Relaxed surfaces of NaSeNb4Ta12W5Te (P4mm)

Miller indices refer to the conventional cell with roughly a = 3.3 Å, c = 39.8 Å. A slab's termination, or an adsorbate's site, needn't be the most stable one. Unless it was free, the lattice is the bulk crystal's, which may come from another functional.

A (104) slab (4 Na, 16 Nb, 4 Se, 48 Ta, 4 Te and 20 W atoms), relaxed in r2SCAN with the first 37 atoms held:
96
Lattice="3.296 0 0 0 41.9086 0 0 0 27.2974" pbc="T T F"
W 1.648 13.503 11.448
W 0 18.603 11.402
Ta 1.648 3.28 11.532
W 0 8.415 11.498
Na 0 39.825 11.491
Nb 0 31.9 12.336
Te 1.648 37.062 12.311
Ta 0 21.715 12.433
Ta 1.648 26.81 12.386
Ta 0 11.511 12.524
Ta 1.648 16.613 12.478
Nb 0 1.161 12.566
Ta 1.648 6.389 12.562
Ta 0 24.658 13.409
Ta 1.648 29.774 13.368
Nb 0 35.011 13.367
Ta 1.648 9.356 13.546
Ta 0 14.454 13.499
Ta 1.648 19.557 13.454
Nb 0 4.251 13.59
Se 1.648 41.275 13.707
W 0 27.748 14.433
Ta 1.648 32.892 14.401
W 0 17.566 14.53
W 1.648 22.665 14.484
W 0 7.378 14.626
W 1.648 12.466 14.576
Na 0 38.788 14.619
Ta 1.648 2.243 14.661
Te 1.648 36.025 15.439
Ta 1.648 25.774 15.514
Nb 0 30.863 15.465
Ta 1.648 15.576 15.607
Ta 0 20.678 15.562
Nb 0 0.124 15.695
Ta 1.648 5.352 15.691
Ta 0 10.474 15.652
Se 1.648 1.872 7.303
Na 0 41.162 7.939
Ta 1.648 34.901 8.267
W 1.648 24.701 8.521
W 0 29.816 8.504
Te 1.648 37.889 8.493
W 1.648 14.541 8.609
W 0 19.617 8.564
Ta 1.648 4.329 8.652
W 0 9.487 8.67
Nb 0 32.943 9.119
Ta 1.648 27.88 9.237
Nb 0 2.238 9.292
Ta 1.648 17.685 9.317
Ta 0 22.776 9.271
Ta 1.648 7.528 9.441
Ta 0 12.604 9.352
Nb 0 36.053 10.024
Ta 0 25.684 10.31
Ta 1.648 30.803 10.291
Ta 0 15.499 10.404
Ta 1.648 20.59 10.355
Se 1.648 0.437 10.538
Nb 0 5.341 10.453
Ta 1.648 10.424 10.454
Ta 1.648 33.954 11.23
W 0 28.774 11.313
W 1.648 23.686 11.359
Ta 0 23.647 16.521
Ta 1.648 28.74 16.485
Ta 0 13.453 16.608
Ta 1.648 18.552 16.559
Nb 0 33.974 16.572
Nb 0 3.306 16.719
Ta 1.648 8.354 16.655
Se 1.648 40.444 17.276
Ta 1.648 31.77 17.532
W 1.648 21.654 17.614
W 0 26.718 17.554
W 1.648 11.464 17.704
W 0 16.562 17.658
Ta 1.648 1.387 17.764
W 0 6.363 17.76
Na 0 37.471 18.046
Ta 1.648 24.697 18.627
Nb 0 29.721 18.647
Ta 0 9.435 18.74
Ta 1.648 14.539 18.698
Ta 0 19.632 18.65
Ta 1.648 4.324 18.809
Te 1.648 34.601 18.879
Nb 0 41.639 19.072
Ta 0 22.564 19.434
Ta 1.648 27.569 19.398
Ta 0 12.399 19.512
Ta 1.648 17.493 19.468
Nb 0 32.354 19.549
Ta 1.648 7.293 19.563
Nb 0 2.244 19.824
